Relaxed crystal structures

LiCuMgSnS4 (I-4), relaxed in HSE06:
{"group": "I-4", "cell": {"a": 5.596, "c": 11.006}, "sites": [["Li", "2a", 0, 0, 0], ["Sn", "2b", 0, 0, 0.5], ["Cu", "2c", 0, 0.5, 0.25], ["Mg", "2d", 0, 0.5, 0.75], ["S", "8g", 0.2451, 0.2603, 0.1271]]}

NaCuMgSnS4 (Pc), relaxed in HSE06:
{"group": "Pn", "cell": {"a": 7.979, "b": 7.121, "c": 6.593, "beta": 90.11}, "sites": [["Mg", "2a", 0, 0.8451, 0], ["Sn", "2a", 0.5052, 0.8362, 0.0033], ["Na", "2a", 0.2567, 0.345, 0.0024], ["Cu", "2a", 0.752, 0.3222, 0.005], ["S", "2a", 0.0257, 0.8506, 0.3722], ["S", "2a", 0.482, 0.8357, 0.3669], ["S", "2a", 0.2491, 0.3512, 0.4191], ["S", "2a", 0.7563, 0.3014, 0.3594]]}

NaCuMgSnS4 (Pc), relaxed in HSE06:
{"group": "Pn", "cell": {"a": 8.373, "b": 6.843, "c": 6.555, "beta": 90.19}, "sites": [["Na", "2a", 0, 0.8336, 0], ["Sn", "2a", 0.5012, 0.8181, 0.0059], ["Mg", "2a", 0.254, 0.3328, 0.002], ["Cu", "2a", 0.7511, 0.33, 0.0044], ["S", "2a", 0.0078, 0.8392, 0.4208], ["S", "2a", 0.4952, 0.7852, 0.3715], ["S", "2a", 0.2302, 0.3499, 0.3763], ["S", "2a", 0.771, 0.3367, 0.3615]]}

CsCuSnS3 (P4/mcc), relaxed in HSE06:
{"group": "P4/mcc", "cell": {"a": 9.031, "c": 19}, "sites": [["Cs", "4g", 0, 0, 0.1186], ["Cs", "4h", 0.5, 0.5, 0.1029], ["Sn", "8i", 0, 0.5, 0.0889], ["Cu", "8l", 0.1506, 0.5, 0.25], ["S", "8m", 0.8698, 0.6493, 0], ["S", "16n", 0.1619, 0.6449, 0.1591]]}

KCuMgSnS4 (P31), relaxed in HSE06:
{"group": "P3_1", "cell": {"a": 6.493, "c": 16.005}, "sites": [["K", "3a", 0.4465, 0.0106, 0.8333], ["Sn", "3a", 0.277, -0.0001, 0.3334], ["Cu", "3a", 0.915, 0.3512, 0.4117], ["Mg", "3a", 0.5648, 0.6456, 0.2547], ["S", "3a", 0.5362, 0.0369, 0.4467], ["S", "3a", 0.4809, 0.9601, 0.2151], ["S", "3a", 0.2172, 0.3359, 0.3317], ["S", "3a", 0.8875, 0.6542, 0.3382]]}

Cs3Cu2AlSn2S8 (P422), relaxed in HSE06:
{"group": "P422", "cell": {"a": 8.836, "c": 12.577}, "sites": [["Cs", "1b", 0, 0, 0.5], ["Cs", "2g", 0, 0, 0.1849], ["Cs", "1c", 0.5, 0.5, 0], ["Cs", "2h", 0.5, 0.5, 0.2979], ["Al", "2e", 0, 0.5, 0], ["Sn", "4i", 0, 0.5, 0.2541], ["Cu", "4m", 0.1477, 0.5, 0.5], ["S", "8p", 0.8574, 0.6345, 0.1174], ["S", "8p", 0.1532, 0.6564, 0.3651]]}

LiCuMgSnS4 (Pc), relaxed in HSE06:
{"group": "Pn", "cell": {"a": 7.837, "b": 6.84, "c": 6.43, "beta": 89.89}, "sites": [["Cu", "2a", 0, 0.8397, 0], ["Sn", "2a", 0.4996, 0.8349, -0.0004], ["Mg", "2a", 0.2508, 0.3299, -0.0011], ["Li", "2a", 0.7489, 0.3306, -0.0006], ["S", "2a", 0.0023, 0.8386, 0.3641], ["S", "2a", 0.4971, 0.8384, 0.3737], ["S", "2a", 0.2542, 0.329, 0.382], ["S", "2a", 0.7459, 0.3288, 0.3792]]}

RbLiCuAlSnS5 (P2221), relaxed in HSE06:
{"group": "P222_1", "cell": {"a": 15.032, "b": 5.437, "c": 5.552}, "sites": [["Rb", "2d", 0.5, 0.7515, 0.25], ["Li", "2a", 0.2675, 0, 0], ["Al", "2a", 0.9156, 0, 0], ["Sn", "2b", 0.7293, 0.5, 0], ["Cu", "2b", 0.0841, 0.5, 0], ["S", "2c", 0, 0.2355, 0.25], ["S", "4e", 0.8329, 0.7528, 0.2418], ["S", "4e", 0.6401, 0.2573, 0.2506]]}

LiCuBeSnS4 (I-4), relaxed in HSE06:
{"group": "I-4", "cell": {"a": 5.394, "c": 10.43}, "sites": [["Li", "2a", 0, 0, 0], ["Sn", "2b", 0, 0, 0.5], ["Cu", "2c", 0, 0.5, 0.25], ["Be", "2d", 0, 0.5, 0.75], ["S", "8g", 0.2658, 0.23, 0.1379]]}

NaCuBeSnS4 (I-4), relaxed in r2SCANh:
{"group": "I-4", "cell": {"a": 5.624, "c": 10.378}, "sites": [["Na", "2a", 0, 0, 0], ["Sn", "2b", 0, 0, 0.5], ["Cu", "2c", 0, 0.5, 0.25], ["Be", "2d", 0, 0.5, 0.75], ["S", "8g", 0.2835, 0.2495, 0.1466]]}

Li6Cu4Be5Sn4SiS20 (I-4), relaxed in r2SCANh:
{"group": "I-4", "cell": {"a": 12.051, "c": 10.26}, "sites": [["Li", "2a", 0, 0, 0], ["Si", "2b", 0, 0, 0.5], ["Be", "2c", 0, 0.5, 0.25], ["Li", "2d", 0, 0.5, 0.75], ["Li", "8g", 0.398, 0.7959, 0.0003], ["Sn", "8g", 0.4018, 0.7976, 0.5014], ["Cu", "8g", 0.1005, 0.1988, 0.2568], ["Be", "8g", 0.0964, 0.1946, 0.742], ["S", "8g", 0.1497, 0.0409, 0.1408], ["S", "8g", 0.5535, 0.8362, 0.1329], ["S", "8g", 0.9499, 0.6416, 0.1408], ["S", "8g", 0.3654, 0.4474, 0.1228], ["S", "8g", 0.7564, 0.2353, 0.1429]]}

LiCuBeSnS4 (Pc), relaxed in HSE06:
{"group": "Pn", "cell": {"a": 7.612, "b": 6.47, "c": 6.202, "beta": 90.37}, "sites": [["Li", "2a", 0, 0.8299, 0], ["Sn", "2a", 0.4968, 0.8242, -0.0016], ["Be", "2a", 0.2484, 0.3267, -0.0032], ["Cu", "2a", 0.7504, 0.3425, 0.0001], ["S", "2a", 0.9825, 0.8191, 0.3882], ["S", "2a", 0.5134, 0.8127, 0.3876], ["S", "2a", 0.2504, 0.3306, 0.3395], ["S", "2a", 0.7458, 0.3681, 0.3745]]}

Li6Cu4Be5HfSn4S20 (I-4), relaxed in r2SCANh:
{"group": "I-4", "cell": {"a": 12.082, "c": 10.424}, "sites": [["Li", "2a", 0, 0, 0], ["Hf", "2b", 0, 0, 0.5], ["Be", "2c", 0, 0.5, 0.25], ["Li", "2d", 0, 0.5, 0.75], ["Li", "8g", 0.4014, 0.7999, -0.0036], ["Sn", "8g", 0.3992, 0.7987, 0.5012], ["Cu", "8g", 0.1009, 0.1986, 0.2519], ["Be", "8g", 0.102, 0.2001, 0.7506], ["S", "8g", 0.1523, 0.0392, 0.1381], ["S", "8g", 0.5541, 0.8358, 0.1348], ["S", "8g", 0.9529, 0.641, 0.1395], ["S", "8g", 0.3539, 0.4403, 0.1391], ["S", "8g", 0.7496, 0.2392, 0.1365]]}

NaLi5Cu4Be5Sn4SiS20 (I-4), relaxed in r2SCANh:
{"group": "I-4", "cell": {"a": 12.158, "c": 10.273}, "sites": [["Na", "2a", 0, 0, 0], ["Si", "2b", 0, 0, 0.5], ["Be", "2c", 0, 0.5, 0.25], ["Li", "2d", 0, 0.5, 0.75], ["Li", "8g", 0.396, 0.7945, -0.0008], ["Sn", "8g", 0.4029, 0.8004, 0.5018], ["Cu", "8g", 0.1006, 0.2019, 0.2606], ["Be", "8g", 0.0959, 0.1967, 0.7393], ["S", "8g", 0.1609, 0.0458, 0.1516], ["S", "8g", 0.5517, 0.8362, 0.1297], ["S", "8g", 0.9496, 0.6414, 0.1421], ["S", "8g", 0.3667, 0.4473, 0.1232], ["S", "8g", 0.7592, 0.234, 0.1415]]}

Li6Cu4Be5TiSn4S20 (I-4), relaxed in HSE06:
{"group": "I-4", "cell": {"a": 12.098, "c": 10.359}, "sites": [["Li", "2a", 0, 0, 0], ["Ti", "2b", 0, 0, 0.5], ["Be", "2c", 0, 0.5, 0.25], ["Li", "2d", 0, 0.5, 0.75], ["Li", "8g", 0.4009, 0.7974, -0.0027], ["Sn", "8g", 0.4, 0.7984, 0.501], ["Cu", "8g", 0.0994, 0.1982, 0.2542], ["Be", "8g", 0.0999, 0.1987, 0.748], ["S", "8g", 0.152, 0.0387, 0.1386], ["S", "8g", 0.5541, 0.836, 0.1345], ["S", "8g", 0.9525, 0.6404, 0.1397], ["S", "8g", 0.3615, 0.4418, 0.1324], ["S", "8g", 0.7525, 0.2372, 0.1383]]}

Li2CuSnBS5 (C2221), relaxed in r2SCANh:
{"group": "C222_1", "cell": {"a": 26.333, "b": 5.309, "c": 5.227}, "sites": [["Li", "4a", 0.7535, 0, 0], ["Li", "4a", 0.1357, 0, 0], ["B", "4a", 0.9596, 0, 0], ["Sn", "4a", 0.3564, 0, 0], ["Cu", "4a", 0.5412, 0, 0], ["S", "4b", 0, 0.1962, 0.25], ["S", "8c", 0.9193, 0.775, 0.214], ["S", "8c", 0.8076, 0.25, 0.2727]]}

Li4Cu2AlSn2BS10 (P2221), relaxed in HSE06:
{"group": "P222_1", "cell": {"a": 26.776, "b": 5.394, "c": 5.387}, "sites": [["Cu", "2b", 0.0393, 0.5, 0], ["B", "2a", 0.9613, 0, 0], ["Sn", "2b", 0.8621, 0.5, 0], ["Li", "2a", 0.1307, 0, 0], ["Li", "2a", 0.7618, 0, 0], ["Li", "2b", 0.2432, 0.5, 0], ["Li", "2b", 0.6509, 0.5, 0], ["Sn", "2a", 0.3441, 0, 0], ["Al", "2b", 0.4512, 0.5, 0], ["Cu", "2a", 0.5478, 0, 0], ["S", "2c", 0, 0.191, 0.25], ["S", "4e", 0.9226, 0.7761, 0.2089], ["S", "4e", 0.8148, 0.2527, 0.2681], ["S", "4e", 0.2961, 0.7494, 0.2614], ["S", "4e", 0.4039, 0.251, 0.2433], ["S", "2d", 0.5, 0.7359, 0.25]]}
